Relaxed structures from a DFT study of these cases:
- tris(acetylacetonato)ruthenium adsorbed on a full inhibitor layer of bis(dimethylamino)dimethylsilane (bound by SiMe2(NMe2)2 + H* → SiC4H12N* + C2H7N; 2.1 per nm²) on amorphous SiO2 with 4.1 OH per nm²
- the reaction O-H* + Ru(acac)3 → O-Ru(acac)2* + Hacac (Ru(acac)3 = tris(acetylacetonato)ruthenium) at a full inhibitor layer of bis(dimethylamino)dimethylsilane (bound by SiMe2(NMe2)2 + H* → SiC4H12N* + C2H7N; 2.1 per nm²) on amorphous SiO2 with 4.1 OH per nm²
- the reaction O-[C4H12NSi]* + Ru(acac)3 → O-Ru(acac)2* + [C4H12NSi]acac (Ru(acac)3 = tris(acetylacetonato)ruthenium) at a full inhibitor layer of bis(dimethylamino)dimethylsilane (bound by SiMe2(NMe2)2 + H* → SiC4H12N* + C2H7N; 2.1 per nm²) on amorphous SiO2 with 4.1 OH per nm²
- tris(acetylacetonato)ruthenium adsorbed on a full inhibitor layer of bis(dimethylamino)dimethylsilane (bound by SiMe2(NMe2)2 + H* → SiC4H12N* + C2H7N; 2.1 per nm²), less one molecule per cell, on amorphous SiO2 with 4.1 OH per nm²
- the reaction O-H* + Ru(acac)3 → O-Ru(acac)2* + Hacac (Ru(acac)3 = tris(acetylacetonato)ruthenium) at a full inhibitor layer of bis(dimethylamino)dimethylsilane (bound by SiMe2(NMe2)2 + H* → SiC4H12N* + C2H7N; 2.1 per nm²), less one molecule per cell, on amorphous SiO2 with 4.1 OH per nm²
- the reaction O-[C4H12NSi]* + Ru(acac)3 → O-Ru(acac)2* + [C4H12NSi]acac (Ru(acac)3 = tris(acetylacetonato)ruthenium) at a full inhibitor layer of bis(dimethylamino)dimethylsilane (bound by SiMe2(NMe2)2 + H* → SiC4H12N* + C2H7N; 2.1 per nm²), less one molecule per cell, on amorphous SiO2 with 4.1 OH per nm²

They can include metastable forms and reference structures, such as a clean host or a free molecule. Learned potentials proposed many of the starting structures, and made any amorphous part.

A molecule (C9H19NO2Si), relaxed in r2SCAN+rVV10:
32
C9H19NO2Si
Si -0.167 1.09 -0.032
C -1.873 1.809 0.042
H -2.475 1.433 -0.782
H -2.374 1.532 0.971
H -1.835 2.899 -0.01
C 0.647 0.956 -1.698
H 1.347 1.778 -1.857
H -0.11 0.983 -2.481
H 1.19 0.015 -1.812
C 2.261 1.763 1.035
N 0.848 2.081 0.955
C 0.366 2.636 2.205
H 2.846 2.664 1.252
H 2.48 1.031 1.829
H 2.621 1.353 0.091
H -0.685 2.912 2.126
H 0.931 3.54 2.46
H 0.473 1.934 3.047
C 0.981 -2.322 1.513
C 0.113 -1.678 0.482
O -0.152 -0.414 0.763
C -0.364 -2.37 -0.588
C -1.314 -1.87 -1.559
C -1.806 -2.868 -2.582
O -1.728 -0.714 -1.57
H 0.51 -2.222 2.494
H 1.937 -1.796 1.568
H 1.157 -3.374 1.303
H -0.063 -3.407 -0.67
H -2.282 -3.717 -2.087
H -0.964 -3.267 -3.154
H -2.514 -2.39 -3.254

A slab (C23H55N2O66RuSi31, net moment 1 μB), relaxed in r2SCAN+rVV10 with the first 34 atoms held:
178
Lattice="12.0481 0 0 -0.1842 12.0409 0 0 0 32.5" pbc="T T F"
H 6.495 8.504 6
H 1.397 2.37 6.221
H 5.891 4.253 6.189
H 11.44 11.547 6.236
O 0.269 11.591 6.618
O 0.771 2.226 6.933
O 8.161 3.645 7.092
H 10.633 4.226 7.212
Si 6.606 3.958 7.436
Si 6.571 8.685 7.449
Si 0.771 0.764 7.654
O 7.192 10.182 7.744
H 2.94 4.14 7.884
Si 9.444 3.98 8.027
O 5.941 2.668 8.148
O 7.549 7.546 8.092
O 5.076 8.57 8.086
O 2.237 0.405 8.21
O 6.488 5.182 8.481
O 9.145 0.083 8.704
O 11.695 0.874 8.784
O 9.067 5.368 8.81
O 3.884 10.753 8.875
O 9.703 2.679 8.951
Si 7.654 6.183 8.968
Si 7.948 10.878 9.001
Si 3.326 0.06 9.347
Si 10.2 1.178 9.301
Si 4.285 9.267 9.312
O 8.806 9.659 9.647
O 2.968 8.441 9.835
O 6.863 11.426 10.101
O 5.329 9.28 10.562
O 2.308 11.819 10.685
Si 3.008 4.297 9.332
O 2.996 5.893 9.469
O 4.467 1.167 9.66
Si 5.359 2.518 9.663
O 4.38 3.751 9.986
O 1.803 3.595 10.162
O 7.31 6.462 10.516
Si 2.846 7.024 10.579
O 6.531 2.629 10.786
O 10.347 1.095 10.9
Si 9.173 9.483 11.229
O 1.411 6.806 11.303
O 10.64 10.044 11.526
O 11.733 3.271 11.559
O 4.135 7.031 11.579
O 9.043 3.179 11.748
Si 1.298 3.316 11.679
Si 7.09 11.51 11.703
O 9.001 7.969 11.751
Si 10.449 2.36 11.922
Si 4.979 8.392 11.915
O 7.959 0.874 12.035
Si 7.608 2.449 11.985
Si 7.673 7.058 11.965
Si 2 0.293 12.132
O 8.133 10.355 12.111
O 1.975 1.929 12.227
O 0.305 11.847 12.347
O 6.408 7.936 12.521
O 1.689 4.582 12.653
O 5.832 11.376 12.712
Si 1.16 6.126 12.759
Si 11.414 10.635 12.816
O 4.003 9.246 12.876
O 7.971 5.887 13.019
O 11.687 6.144 13.334
O 0.282 9.391 13.296
O 2.733 11.599 13.254
O 10.726 1.816 13.402
O 7.077 2.802 13.474
H 4.928 5.507 13.561
O 1.914 7.178 13.763
O 10.396 11.256 13.939
Si 3.369 10.275 13.956
H 4.956 3.981 14.43
Si 1.126 8.499 14.351
H 7.996 10.492 14.445
Si 5.937 11.359 14.365
Si 10.287 0.738 14.525
C 4.722 5.043 14.528
Si 8.542 5.62 14.512
O 9.283 4.169 14.574
H 3.649 5.143 14.713
O 8.71 1.004 14.781
Si 7.371 1.923 14.838
O 6.178 0.823 14.931
Si 11.252 6.534 14.877
O 9.651 6.764 14.866
O 2.283 9.494 14.89
O 7.137 10.402 14.871
O 4.558 10.745 14.928
H 10.126 4.119 15.045
H 5.871 8.167 14.989
H 2.036 1.198 15.36
O 0.006 7.88 15.352
O 7.333 5.62 15.576
H 3.737 0.853 15.794
O 11.045 1.037 15.892
O 11.642 5.307 15.853
Si 5.694 5.879 15.867
C 5.44 7.711 15.881
H 4.372 7.941 15.901
H 7.438 3.767 16.098
C 2.74 1.051 16.181
O 7.241 2.822 16.164
H 8.621 8.884 16.227
H 11.818 0.595 16.301
H 4.357 3.497 16.601
H 2.773 1.986 16.746
H 5.903 8.21 16.734
H 0.946 3.013 16.997
H 2.375 5.98 16.965
C 2.072 12.031 17.115
H 9.642 7.84 17.238
C 8.968 8.693 17.244
O 0.803 11.98 17.284
N 5.274 5.207 17.385
Si 0.071 5.257 17.466
H 4.024 11.301 17.46
C 4.635 3.921 17.563
H 9.473 4.542 17.618
H 1.41 7.337 17.582
C 1.612 6.269 17.694
C 2.989 11.185 17.748
H 11.451 2.884 17.805
C 0.335 3.454 17.786
H 8.082 8.467 17.841
C 9.664 9.897 17.801
O 10.931 9.828 17.869
H 8.822 2.076 18.049
H 7.823 10.938 17.972
H 5.3 3.2 18.057
H 3.725 4.019 18.174
C 8.885 11.01 18.167
H 8.739 5.937 18.411
N 10.845 5.939 18.394
H 3.637 8.214 18.437
C 9.579 5.233 18.459
H 6.171 6.759 18.483
C 5.691 5.792 18.641
C 2.68 10.109 18.581
C 9.545 0.179 18.653
H 7.571 1.047 18.742
H 0.837 3.279 18.741
H 2.036 6.109 18.69
C 8.616 1.339 18.829
H 4.754 9.546 18.771
Ru -0.011 11.124 18.936
O 10.768 0.436 18.957
C 3.762 9.152 18.984
O 1.516 9.822 19.038
H 6.405 5.145 19.171
H 4.831 5.949 19.307
H 9.475 4.647 19.385
H 11.932 7.461 19.363
C 11.032 6.862 19.498
H 10.193 7.563 19.557
H 8.799 1.813 19.795
O 1.278 0.395 19.958
H 3.668 8.924 20.047
H 11.094 6.34 20.466
O 11.255 10.248 20.538
C 1.299 0.427 21.233
H 1.881 2.466 21.423
H 3.214 1.326 21.474
C 11.573 10.588 21.729
C 2.188 1.492 21.809
C 0.404 11.615 22.089
H 9.829 9.781 22.649
H 11.231 8.726 22.698
C 10.91 9.765 22.796
H 2.162 1.51 22.896
H 0.55 11.77 23.149
H 11.146 10.119 23.798

A slab (C23H55N2O66RuSi31, net moment 1 μB), relaxed in r2SCAN+rVV10 with the first 34 atoms held:
178
Lattice="12.0481 0 0 -0.1842 12.0409 0 0 0 32.5" pbc="T T F"
H 6.495 8.504 6
H 1.397 2.37 6.221
H 5.891 4.253 6.189
H 11.44 11.547 6.236
O 0.269 11.591 6.618
O 0.771 2.226 6.933
O 8.161 3.645 7.092
H 10.633 4.226 7.212
Si 6.606 3.958 7.436
Si 6.571 8.685 7.449
Si 0.771 0.764 7.654
O 7.192 10.182 7.744
H 2.94 4.14 7.884
Si 9.444 3.98 8.027
O 5.941 2.668 8.148
O 7.549 7.546 8.092
O 5.076 8.57 8.086
O 2.237 0.405 8.21
O 6.488 5.182 8.481
O 9.145 0.083 8.704
O 11.695 0.874 8.784
O 9.067 5.368 8.81
O 3.884 10.753 8.875
O 9.703 2.679 8.951
Si 7.654 6.183 8.968
Si 7.948 10.878 9.001
Si 3.326 0.06 9.347
Si 10.2 1.178 9.301
Si 4.285 9.267 9.312
O 8.806 9.659 9.647
O 2.968 8.441 9.835
O 6.863 11.426 10.101
O 5.329 9.28 10.562
O 2.308 11.819 10.685
Si 3.008 4.298 9.331
O 2.997 5.893 9.469
O 4.467 1.167 9.66
Si 5.359 2.519 9.662
O 4.379 3.752 9.986
O 1.803 3.594 10.158
O 7.312 6.461 10.517
Si 2.845 7.025 10.579
O 6.531 2.633 10.784
O 10.349 1.098 10.9
Si 9.168 9.486 11.232
O 1.409 6.803 11.301
O 10.634 10.049 11.537
O 11.735 3.276 11.557
O 4.131 7.032 11.583
O 9.044 3.183 11.742
Si 1.301 3.316 11.676
Si 7.087 11.512 11.705
O 9 7.97 11.753
Si 10.45 2.365 11.916
Si 4.978 8.393 11.916
O 7.957 0.878 12.03
Si 7.609 2.453 11.98
Si 7.674 7.058 11.965
Si 1.996 0.293 12.129
O 8.127 10.356 12.112
O 1.974 1.928 12.226
O 0.3 11.851 12.342
O 6.407 7.933 12.52
O 1.7 4.58 12.649
O 5.829 11.384 12.714
Si 1.166 6.121 12.758
Si 11.413 10.64 12.821
O 4.004 9.249 12.878
O 7.975 5.885 13.018
O 11.695 6.126 13.339
O 0.28 9.395 13.302
O 2.722 11.598 13.255
O 10.727 1.822 13.397
O 7.082 2.811 13.47
H 4.87 5.438 13.639
O 1.917 7.18 13.758
Si 3.362 10.276 13.956
O 10.41 11.268 13.956
Si 1.126 8.498 14.351
Si 5.923 11.375 14.367
Si 10.283 0.754 14.525
H 4.944 3.932 14.541
Si 8.549 5.602 14.507
O 9.291 4.151 14.559
C 4.704 4.993 14.625
H 8.001 10.568 14.58
O 8.699 0.989 14.762
Si 7.371 1.928 14.831
H 3.639 5.087 14.848
O 6.165 0.843 14.924
Si 11.265 6.516 14.882
O 9.663 6.736 14.872
H 5.868 8.12 14.928
O 2.282 9.491 14.893
O 7.106 10.415 14.898
O 4.544 10.76 14.927
H 10.125 4.093 15.045
H 1.979 1.359 15.206
O 0.009 7.871 15.348
H 3.705 1.139 15.605
O 7.343 5.595 15.574
H 9.574 9.145 15.761
O 11.003 1.081 15.906
O 11.67 5.3 15.868
Si 5.716 5.874 15.906
C 5.466 7.705 15.852
H 4.4 7.943 15.899
C 2.715 1.328 16.012
H 7.459 3.763 16.099
O 7.262 2.817 16.165
H 11.839 0.751 16.296
H 2.714 2.318 16.476
H 5.96 8.238 16.666
H 4.651 3.406 16.784
C 9.292 9.023 16.809
H 8.207 8.982 16.867
C 2.312 0.319 17.041
H 2.397 5.89 17.075
H 9.739 8.084 17.136
O 1.059 0.28 17.306
H 4.1 11.646 17.283
H 0.972 3.059 17.418
Si 0.031 5.338 17.5
N 5.334 5.27 17.462
H 1.482 7.347 17.516
H 9.388 4.788 17.566
C 9.866 10.153 17.598
C 3.083 11.524 17.627
C 4.787 3.952 17.714
C 1.615 6.284 17.732
O 11.133 10.128 17.719
H 11.311 2.994 17.768
H 7.97 11.071 17.85
C 0.175 3.558 17.975
C 9.023 11.167 18.081
H 8.785 2.19 18.181
H 3.818 4.021 18.229
H 5.46 3.353 18.341
N 10.802 6.16 18.309
H 8.698 6.259 18.25
H 3.698 8.498 18.302
C 9.5 5.52 18.37
H 4.89 9.807 18.41
C 2.821 10.426 18.449
H 6.032 6.972 18.483
C 9.621 0.311 18.683
C 5.641 5.975 18.688
H 1.977 6.194 18.76
C 3.923 9.461 18.769
H 7.608 1.067 18.854
C 8.637 1.411 18.934
Ru 0.114 11.358 18.921
O 10.827 0.597 19.018
H 0.395 3.436 19.038
O 1.684 10.113 18.95
H 11.929 7.681 19.232
H 9.336 4.995 19.324
H 6.388 5.436 19.287
H 4.741 6.089 19.309
C 11.007 7.121 19.379
H 10.194 7.855 19.395
H 3.963 9.292 19.847
H 8.816 1.854 19.914
O 1.339 0.597 20.047
H 11.036 6.642 20.371
O 11.402 10.342 20.452
C 1.331 0.551 21.322
H 3.139 1.655 21.549
C 11.685 10.616 21.668
H 1.677 2.599 21.78
C 2.14 1.63 21.984
C 0.461 11.658 22.11
H 11.391 8.676 22.488
H 9.963 9.696 22.519
C 11.045 9.697 22.667
H 2.212 1.492 23.061
H 0.578 11.755 23.181
H 11.27 9.977 23.693

A slab (C23H55N2O66RuSi31, net moment 1 μB), relaxed in r2SCAN+rVV10 with the first 34 atoms held:
178
Lattice="12.0481 0 0 -0.1842 12.0409 0 0 0 32.5" pbc="T T F"
H 6.495 8.504 6
H 1.397 2.37 6.221
H 5.891 4.253 6.189
H 11.44 11.547 6.236
O 0.269 11.591 6.618
O 0.771 2.226 6.933
O 8.161 3.645 7.092
H 10.633 4.226 7.212
Si 6.606 3.958 7.436
Si 6.571 8.685 7.449
Si 0.771 0.764 7.654
O 7.192 10.182 7.744
H 2.94 4.14 7.884
Si 9.444 3.98 8.027
O 5.941 2.668 8.148
O 7.549 7.546 8.092
O 5.076 8.57 8.086
O 2.237 0.405 8.21
O 6.488 5.182 8.481
O 9.145 0.083 8.704
O 11.695 0.874 8.784
O 9.067 5.368 8.81
O 3.884 10.753 8.875
O 9.703 2.679 8.951
Si 7.654 6.183 8.968
Si 7.948 10.878 9.001
Si 3.326 0.06 9.347
Si 10.2 1.178 9.301
Si 4.285 9.267 9.312
O 8.806 9.659 9.647
O 2.968 8.441 9.835
O 6.863 11.426 10.101
O 5.329 9.28 10.562
O 2.308 11.819 10.685
Si 3.004 4.3 9.329
O 2.99 5.896 9.468
O 4.466 1.168 9.661
Si 5.355 2.522 9.661
O 4.375 3.754 9.986
O 1.797 3.592 10.149
O 7.316 6.463 10.519
Si 2.842 7.025 10.581
O 6.53 2.645 10.777
O 10.354 1.106 10.901
Si 9.174 9.491 11.232
O 1.407 6.798 11.307
O 10.641 10.053 11.54
O 11.736 3.29 11.559
O 4.132 7.029 11.581
O 9.039 3.191 11.744
Si 1.304 3.319 11.67
Si 7.091 11.515 11.704
O 9.004 7.976 11.754
Si 10.45 2.378 11.912
Si 4.976 8.393 11.916
O 7.953 0.887 12.013
Si 7.603 2.46 11.975
Si 7.675 7.065 11.968
Si 2.005 0.292 12.133
O 8.137 10.365 12.113
O 1.974 1.928 12.216
O 0.313 11.843 12.359
O 6.405 7.937 12.523
O 1.725 4.575 12.644
O 5.839 11.379 12.72
Si 1.185 6.115 12.769
Si 11.413 10.64 12.833
O 3.996 9.251 12.87
O 7.985 5.902 13.029
O 0.261 9.387 13.33
O 2.741 11.607 13.26
O 10.73 1.832 13.391
O 11.728 6.089 13.382
O 7.054 2.812 13.461
O 1.938 7.19 13.748
H 4.796 5.424 13.827
Si 3.369 10.276 13.958
O 10.405 11.283 13.956
Si 1.138 8.493 14.359
Si 5.931 11.363 14.373
Si 10.254 0.769 14.51
O 9.291 4.149 14.534
Si 8.568 5.612 14.512
H 8.009 10.542 14.553
O 8.664 0.982 14.71
H 4.876 3.926 14.747
Si 7.343 1.923 14.817
C 4.669 4.994 14.825
O 6.139 0.836 14.926
H 1.833 1.707 14.893
Si 11.291 6.493 14.92
O 9.689 6.737 14.894
O 2.287 9.496 14.896
O 7.125 10.419 14.912
O 4.561 10.729 14.93
H 10.124 4.068 15.015
H 5.863 8.111 15.023
H 3.618 5.124 15.101
H 3.587 1.68 15.216
O 0.051 7.841 15.37
O 7.377 5.601 15.59
C 2.602 1.809 15.662
H 9.838 9.3 15.741
O 10.91 1.116 15.918
O 11.66 5.277 15.917
Si 5.777 5.869 16.028
C 5.524 7.702 15.977
H 2.514 2.826 16.053
H 7.526 3.722 16.128
H 4.464 7.946 16.092
H 11.828 0.951 16.225
O 7.252 2.795 16.164
C 2.353 0.833 16.768
H 6.073 8.236 16.755
C 9.57 9.168 16.792
H 4.394 0.324 16.938
H 8.488 9.082 16.869
O 1.125 0.7 17.117
H 4.466 3.545 17.077
H 10.055 8.246 17.116
C 3.409 0.115 17.328
H 9.827 3.387 17.426
H 1.547 6.958 17.513
H 0.776 2.993 17.633
H 9.069 4.979 17.643
Si 11.554 5.103 17.588
N 5.546 5.264 17.613
C 10.108 10.317 17.581
O 11.378 10.432 17.582
H 1.867 4.39 17.731
H 5.169 10.513 17.913
C 4.935 3.994 17.951
C 9.903 4.343 17.953
C 0.905 3.989 18.058
H 8.161 10.97 18.108
H 0.782 8.409 18.171
C 3.098 11.061 18.186
C 9.215 11.193 18.214
H 5.676 3.275 18.328
N 11.67 6.655 18.314
C 0.912 7.334 18.319
H 8.294 1.885 18.415
H 4.078 9.183 18.37
H 6.699 6.806 18.463
C 4.307 10.24 18.519
H 4.166 4.125 18.724
C 6.219 5.867 18.747
O 2.012 10.645 18.724
C 9.728 0.36 18.821
Ru 0.326 11.725 18.765
O 10.918 0.806 19.006
H 9.792 4.131 19.019
H 0.947 3.862 19.143
H 6.996 5.203 19.154
C 8.621 1.272 19.261
H 9.817 6.677 19.309
H 1.447 7.182 19.271
C 10.818 7.101 19.401
H 10.732 8.193 19.392
H 7.759 0.699 19.603
H 5.51 6.082 19.559
H 4.546 10.372 19.578
O 1.499 1.029 19.856
H 8.97 1.933 20.052
O 11.791 10.613 20.307
H 11.221 6.819 20.388
C 1.607 0.932 21.125
H 3.433 2.001 21.353
H 1.993 2.994 21.485
C 0.089 10.878 21.508
C 2.418 2.026 21.757
C 0.868 11.965 21.924
H -0.087 8.891 22.246
H 10.535 9.884 22.497
C 11.627 9.894 22.521
H 2.459 1.939 22.841
H 1.061 12.036 22.986
H -0.085 10.125 23.529

A slab (C23H55N2O66RuSi31, net moment 1 μB), relaxed in r2SCAN+rVV10 with the first 34 atoms held:
178
Lattice="12.0481 0 0 -0.1842 12.0409 0 0 0 32.5" pbc="T T F"
H 6.495 8.504 6
H 1.397 2.37 6.221
H 5.891 4.253 6.189
H 11.44 11.547 6.236
O 0.269 11.591 6.618
O 0.771 2.226 6.933
O 8.161 3.645 7.092
H 10.633 4.226 7.212
Si 6.606 3.958 7.436
Si 6.571 8.685 7.449
Si 0.771 0.764 7.654
O 7.192 10.182 7.744
H 2.94 4.14 7.884
Si 9.444 3.98 8.027
O 5.941 2.668 8.148
O 7.549 7.546 8.092
O 5.076 8.57 8.086
O 2.237 0.405 8.21
O 6.488 5.182 8.481
O 9.145 0.083 8.704
O 11.695 0.874 8.784
O 9.067 5.368 8.81
O 3.884 10.753 8.875
O 9.703 2.679 8.951
Si 7.654 6.183 8.968
Si 7.948 10.878 9.001
Si 3.326 0.06 9.347
Si 10.2 1.178 9.301
Si 4.285 9.267 9.312
O 8.806 9.659 9.647
O 2.968 8.441 9.835
O 6.863 11.426 10.101
O 5.329 9.28 10.562
O 2.308 11.819 10.685
Si 3.006 4.305 9.335
O 3.015 5.901 9.476
O 4.474 1.163 9.662
Si 5.363 2.517 9.666
O 4.372 3.742 9.99
O 1.786 3.638 10.171
O 7.304 6.458 10.518
Si 2.846 7.029 10.587
O 6.538 2.64 10.793
O 10.36 1.099 10.902
Si 9.181 9.472 11.22
O 1.412 6.804 11.315
O 10.663 10.021 11.461
O 11.741 3.26 11.606
O 4.124 7.044 11.601
Si 1.305 3.334 11.693
O 8.996 7.959 11.749
Si 7.105 11.501 11.702
O 9.065 3.172 11.793
Si 4.97 8.408 11.917
O 7.986 0.866 11.993
Si 10.466 2.334 11.958
Si 7.626 2.435 11.982
Si 7.657 7.063 11.966
Si 2.004 0.324 12.122
O 8.15 10.349 12.109
O 2.016 1.955 12.203
O 0.302 11.889 12.299
O 6.401 7.956 12.52
O 1.689 4.593 12.68
Si 11.453 10.63 12.73
O 5.858 11.388 12.728
Si 1.158 6.135 12.777
O 3.992 9.289 12.854
O 7.92 5.895 13.041
O 0.395 9.413 13.139
O 11.68 6.162 13.347
O 2.736 11.649 13.257
O 10.73 1.78 13.443
O 7.105 2.731 13.489
H 5.095 5.5 13.649
O 1.913 7.186 13.783
Si 3.365 10.317 13.94
O 10.42 11.186 13.858
Si 1.14 8.553 14.284
Si 5.948 11.319 14.379
Si 10.309 0.634 14.515
H 3.545 2.222 14.474
H 7.984 10.388 14.456
H 5.163 4.042 14.617
C 4.832 5.079 14.624
Si 8.46 5.786 14.567
O 8.718 0.852 14.725
H 3.744 5.102 14.703
Si 7.425 1.823 14.823
O 9.176 4.33 14.804
Si 11.191 6.68 14.831
O 9.6 6.939 14.764
H 5.517 8.223 14.813
O 2.282 9.53 14.868
O 7.11 10.304 14.853
O 4.546 10.757 14.932
O 6.216 0.765 14.99
H 10.048 4.345 15.226
O -0.045 8.029 15.253
O 1.323 1.483 15.384
C 3.501 2.202 15.565
O 7.285 5.953 15.64
H 0.422 1.068 15.717
H 4.062 7.939 15.769
C 5.151 7.859 15.772
O 11.089 0.828 15.893
H 3.215 3.205 15.884
O 11.494 5.55 15.944
Si 5.647 6.091 15.946
C 2.44 1.259 15.996
H 4.474 1.949 15.967
H 7.991 3.512 16.048
O 7.399 2.751 16.14
H 7.945 8.398 16.202
H 5.545 8.541 16.523
H 2.098 4.876 16.745
C 2.74 0.28 16.932
O 9.869 10.243 16.918
O 0.63 10.887 17.095
H 5.529 3.55 17.165
C 8.33 8.5 17.215
H 3.77 0.304 17.263
H 9.191 7.838 17.302
H 1.215 3.463 17.356
H 2.946 9.387 17.442
C 8.754 9.912 17.445
C 1.834 11.188 17.355
C 1.439 4.515 17.541
N 5.251 5.594 17.541
H 10.698 3.099 17.579
Si -0.077 5.581 17.556
H 1.279 7.607 17.597
Ru 10.899 11.792 17.645
H 9.086 3.753 17.933
H 7.554 8.191 17.914
C 5.331 4.222 17.995
H 11.676 8.067 17.954
C 0.376 7.29 18.123
C 2.607 10.159 18.138
C 7.907 10.775 18.16
O 9.47 0.665 18.295
H 7.001 1.689 18.277
C 10.119 3.677 18.301
H 4.899 7.528 18.294
H 6.937 10.38 18.434
C 8.342 0.066 18.464
O 0.117 1.218 18.491
H 4.392 3.916 18.48
H 1.989 4.591 18.48
N 10.694 4.991 18.527
C 5.004 6.501 18.64
H 3.485 10.585 18.622
H 6.142 4.086 18.727
H 1.952 9.687 18.87
C 7.267 0.941 19.028
H 8.855 5.91 19.011
H 10.083 3.088 19.225
H 4.076 6.228 19.162
H 0.614 7.263 19.191
H 6.38 0.371 19.3
O 10.894 10.675 19.28
C 9.876 5.798 19.406
H 5.815 6.471 19.385
H 10.296 6.795 19.534
C 0.324 1.279 19.749
H 2.002 2.581 19.728
H 7.645 1.477 19.901
H 0.46 3.397 19.929
C 1.031 2.513 20.222
H 9.793 5.332 20.397
C 11.261 11.097 20.43
C 12.026 0.297 20.69
H 1.175 2.51 21.3
H 11.692 9.238 21.374
H 10.02 9.753 21.515
C 11.052 10.108 21.539
H 0.237 0.504 21.719
H 11.273 10.53 22.516

A slab (C18H47N2O64RuSi31, net moment 1 μB), relaxed in r2SCAN+rVV10 with the first 34 atoms held:
163
Lattice="12.0481 0 0 -0.1842 12.0409 0 0 0 32.5" pbc="T T F"
H 6.495 8.504 6
H 1.397 2.37 6.221
H 5.891 4.253 6.189
H 11.44 11.547 6.236
O 0.269 11.591 6.618
O 0.771 2.226 6.933
O 8.161 3.645 7.092
H 10.633 4.226 7.212
Si 6.606 3.958 7.436
Si 6.571 8.685 7.449
Si 0.771 0.764 7.654
O 7.192 10.182 7.744
H 2.94 4.14 7.884
Si 9.444 3.98 8.027
O 5.941 2.668 8.148
O 7.549 7.546 8.092
O 5.076 8.57 8.086
O 2.237 0.405 8.21
O 6.488 5.182 8.481
O 9.145 0.083 8.704
O 11.695 0.874 8.784
O 9.067 5.368 8.81
O 3.884 10.753 8.875
O 9.703 2.679 8.951
Si 7.654 6.183 8.968
Si 7.948 10.878 9.001
Si 3.326 0.06 9.347
Si 10.2 1.178 9.301
Si 4.285 9.267 9.312
O 8.806 9.659 9.647
O 2.968 8.441 9.835
O 6.863 11.426 10.101
O 5.329 9.28 10.562
O 2.308 11.819 10.685
Si 3.015 4.298 9.331
O 3.038 5.894 9.458
O 4.473 1.161 9.658
Si 5.364 2.512 9.664
O 4.379 3.739 9.992
O 1.799 3.622 10.164
O 7.308 6.458 10.519
Si 2.862 7.021 10.568
O 6.535 2.622 10.788
O 10.336 1.083 10.902
Si 9.182 9.471 11.219
O 1.415 6.798 11.261
O 11.722 3.257 11.548
O 10.669 10 11.477
O 4.132 7.037 11.59
Si 1.285 3.319 11.674
O 8.998 7.962 11.75
Si 7.096 11.497 11.704
O 9.044 3.167 11.757
Si 10.447 2.342 11.93
Si 4.973 8.404 11.922
Si 7.606 2.444 11.994
Si 7.664 7.063 11.967
Si 1.992 0.299 12.129
O 7.944 0.866 12.06
O 8.156 10.355 12.104
O 1.97 1.935 12.215
O 0.295 11.848 12.318
O 6.404 7.947 12.524
O 1.647 4.589 12.655
Si 1.136 6.139 12.716
O 5.837 11.331 12.708
Si 11.409 10.625 12.767
O 3.993 9.257 12.883
O 7.96 5.904 13.038
O 11.644 6.233 13.235
O 0.29 9.409 13.3
O 2.714 11.606 13.26
O 10.73 1.811 13.416
O 7.087 2.811 13.483
O 1.905 7.171 13.732
H 4.823 5.4 13.759
O 10.344 11.224 13.848
Si 3.357 10.29 13.962
Si 1.133 8.491 14.332
Si 5.936 11.343 14.359
Si 10.305 0.695 14.516
Si 8.521 5.646 14.535
H 7.989 10.422 14.471
O 9.231 4.181 14.624
O 8.743 1.025 14.824
Si 7.386 1.92 14.839
H 4.872 3.95 14.758
C 4.652 5.02 14.77
Si 11.25 6.544 14.804
O 6.205 0.811 14.894
O 9.652 6.773 14.894
O 2.28 9.484 14.895
O 7.123 10.382 14.891
O 4.543 10.765 14.937
H 10.126 4.147 14.988
H 3.589 5.155 14.986
H 5.842 8.223 15
O 0.009 7.868 15.332
O 7.323 5.683 15.604
O 11.688 5.247 15.653
O 11.198 0.785 15.828
C 5.415 7.775 15.897
H 4.339 7.971 15.901
Si 5.71 5.953 15.973
H 3.903 1.403 16.101
H 7.456 3.728 16.135
O 7.179 2.804 16.171
H 1.934 3.325 16.252
O 1.816 0.125 16.467
H 0.434 2.434 16.477
H 5.843 8.307 16.749
Ru -0.15 11.316 16.761
C 1.081 3.191 16.924
O 10.197 10.324 16.922
H 2.259 6.185 17
C 3.925 0.954 17.091
H 4.192 3.81 17.062
Si 0.236 4.808 17.159
H 7.573 9.895 17.19
H 4.899 0.499 17.262
C 2.625 12.02 17.253
H 9.262 3.602 17.582
N 5.442 5.402 17.573
H 8.549 8.507 17.619
C 1.407 6.146 17.688
H 0.949 7.136 17.694
H 3.788 1.743 17.833
O 0.717 9.833 17.798
H 1.455 2.791 17.869
C 4.756 4.179 17.916
H 9.374 6.044 17.909
C 8.262 9.51 17.947
H 10.68 2.617 17.954
C 9.478 10.38 17.976
H 5.455 3.388 18.223
C 2.714 11.038 18.249
C 10.12 3.501 18.261
N 10.97 4.682 18.259
O 11.961 0.251 18.431
H 6.725 6.857 18.38
C 1.815 9.996 18.446
C 10.221 5.881 18.596
H 10.859 6.766 18.56
H 4.047 4.348 18.739
H 1.8 5.935 18.685
C 6.205 5.944 18.677
H 3.616 11.031 18.846
H 7.763 9.461 18.912
H 6.964 5.233 19.036
H 2.788 8.177 18.995
C 9.749 11.188 19.089
C 11.006 0.023 19.261
H 9.716 3.325 19.266
H 5.552 6.188 19.526
C 2.15 8.936 19.454
H 9.807 5.805 19.61
H 1.244 8.447 19.806
H 9.044 11.136 19.907
H 11.545 1.79 20.328
H 2.694 9.367 20.294
C 11.15 0.797 20.54
H 10.201 0.88 21.065
H 11.865 0.286 21.189
